Relaxed structures: I41/amd Sn(100) on Cc Cu2SiS3(010)

4 cells of Sn(100) on 2 of Cu2SiS3(010), with [001] along [100]; the film is strained by +4.1% and −3.5% in the plane and −0.2% along its normal. The learned potential PET-MAD placed the film on the substrate, for up to three pairs of terminations. DFT then relaxed up to 6 Å on each side of the interface, with the rest of the substrate held and the rest of the film rigid, and the same atoms of each slab alone.

The interface (Cu32S48Si16Sn32), relaxed in r2SCAN+rVV10:
128
Lattice="-1.9758 5.9656 0 -10.557 -5.9656 0 0 0 44.8" pbc="T T F"
S -10.429 -3.639 6.53
S -6.138 2.326 6.53
S -8.464 -0.773 6.663
S -2.197 -0.773 6.663
Si -8.803 -2.683 7.377
Cu -6.661 0.334 7.409
Cu -0.395 0.334 7.409
Si -4.512 3.282 7.377
S -7.364 -3.644 8.547
Cu -11.344 -2.998 8.512
S -3.074 2.322 8.547
Cu -7.054 2.967 8.512
Cu -9.337 -0.008 8.638
Cu -3.071 -0.008 8.638
S -11.531 -0.695 8.814
S -5.265 -0.695 8.814
Si -10.46 -5.835 10.504
S -10.549 -3.738 10.54
Cu -8.393 -2.972 10.453
Si -6.169 0.13 10.504
S -6.259 2.228 10.54
Cu -4.102 2.993 10.453
S -8.264 -0.656 10.61
S -1.998 -0.656 10.61
S -11.401 -0.666 12.299
S -5.134 -0.666 12.299
S -7.426 -3.732 12.392
Cu -11.544 -2.976 12.428
Cu -5.277 -2.976 12.428
Si -9.314 0.141 12.397
Si -3.048 0.141 12.397
S -3.135 2.234 12.392
S -8.426 -0.691 14.102
S -2.16 -0.691 14.102
Cu -6.279 0.014 14.169
Cu -0.013 0.014 14.169
Cu -8.425 -2.968 14.283
Cu -4.134 2.997 14.283
S -10.571 -3.674 14.35
S -6.281 2.292 14.35
Cu -9.399 0.007 16.024
Cu -3.132 0.007 16.024
Si -11.46 -2.842 16.056
Si -5.193 -2.842 16.056
S -11.547 -0.749 16.061
S -5.28 -0.749 16.061
S -7.28 -3.649 16.154
S -2.989 2.317 16.154
S -10.413 -3.649 17.832
S -6.122 2.317 17.832
Si -8.326 -2.842 17.93
S -8.414 -0.749 17.925
S -2.147 -0.749 17.925
Si -4.036 3.124 17.93
Cu -10.556 -5.959 17.962
Cu -6.265 0.007 17.962
S -7.438 -3.674 19.636
S -3.147 2.292 19.636
Cu -5.291 -2.968 19.702
Cu -1.001 2.997 19.702
Cu -9.412 0.014 19.817
Cu -3.146 0.014 19.817
S -11.559 -0.691 19.883
S -5.293 -0.691 19.883
Si -10.472 -5.825 21.589
S -10.559 -3.732 21.594
Cu -8.411 -2.976 21.558
Si -6.181 0.141 21.589
S -6.268 2.234 21.594
Cu -4.12 2.99 21.558
S -8.268 -0.666 21.687
S -2.001 -0.666 21.687
S -7.405 -3.718 23.427
S -11.405 -0.658 23.371
S -5.138 -0.658 23.375
S -3.121 2.236 23.441
Cu -11.539 -2.962 23.49
Cu -5.263 -2.961 23.492
Si -3.041 0.144 23.476
Si -9.319 0.156 23.455
S -8.443 -0.666 25.177
S -2.16 -0.695 25.19
Cu -6.299 0.067 25.225
Cu -8.422 -2.935 25.284
Cu -0.019 0.044 25.255
Cu -4.148 3 25.306
S -10.539 -3.663 25.384
S -6.277 2.32 25.416
Cu -9.611 0.25 26.907
Si -11.484 -2.963 27.148
S -11.574 -0.798 27.109
S -5.328 -0.755 27.093
Cu -3.227 0.096 27.067
S -2.998 2.357 27.127
S -7.35 -3.529 27.164
Si -5.277 -2.921 27.153
Sn -2.429 -0.998 29.526
Sn -10.75 -3.586 29.633
Sn -6.307 2.601 29.614
Sn -5.918 -0.412 29.749
Sn -12.031 -0.564 29.835
Sn -9.013 -0.024 29.837
Sn -3.283 1.891 29.775
Sn -7.823 -2.976 29.86
Sn -2.53 -0.466 32.478
Sn -11.185 -2.61 32.594
Sn -6.52 2.246 32.607
Sn -8.323 -1.739 32.697
Sn -9.328 1.195 32.677
Sn -5.503 -0.733 32.796
Sn -3.514 2.563 32.811
Sn -10.218 -5.6 32.875
Sn -10.69 -4.113 35.595
Sn -7.899 -3.042 35.596
Sn -4.917 -2.621 35.595
Sn -11.678 -1.13 35.595
Sn -8.887 -0.059 35.596
Sn -5.905 0.361 35.595
Sn -3.115 1.432 35.596
Sn -4.103 4.415 35.596
Sn -10.28 -5.367 38.348
Sn -11.268 -2.384 38.348
Sn -8.342 -1.768 38.346
Sn -5.496 -0.892 38.348
Sn -2.57 -0.277 38.346
Sn -9.33 1.215 38.346
Sn -6.484 2.09 38.348
Sn -3.558 2.706 38.346

The strained slab of I41/amd Sn(100) alone (Sn32), relaxed in r2SCAN+rVV10:
32
Lattice="-1.9758 5.9656 0 -10.557 -5.9656 0 0 0 21.6" pbc="T T F"
Sn -10.791 -3.832 6.585
Sn -7.904 -3.097 6.581
Sn -5.019 -2.338 6.586
Sn -11.779 -0.849 6.585
Sn -8.892 -0.114 6.581
Sn -6.008 0.644 6.585
Sn -3.12 1.378 6.581
Sn -4.108 4.361 6.581
Sn -10.315 -5.235 9.35
Sn -11.303 -2.252 9.349
Sn -8.361 -1.687 9.345
Sn -5.531 -0.758 9.35
Sn -2.588 -0.199 9.346
Sn -9.35 1.296 9.345
Sn -6.519 2.225 9.349
Sn -3.576 2.784 9.346
Sn -10.735 -4.003 12.266
Sn -7.944 -2.933 12.267
Sn -4.962 -2.512 12.266
Sn -11.723 -1.02 12.266
Sn -8.932 0.05 12.267
Sn -5.95 0.471 12.266
Sn -3.16 1.541 12.267
Sn -4.148 4.524 12.267
Sn -10.325 -5.257 15.018
Sn -11.313 -2.274 15.018
Sn -8.388 -1.659 15.017
Sn -5.541 -0.783 15.018
Sn -2.615 -0.167 15.017
Sn -9.376 1.324 15.017
Sn -6.529 2.2 15.018
Sn -3.603 2.816 15.017
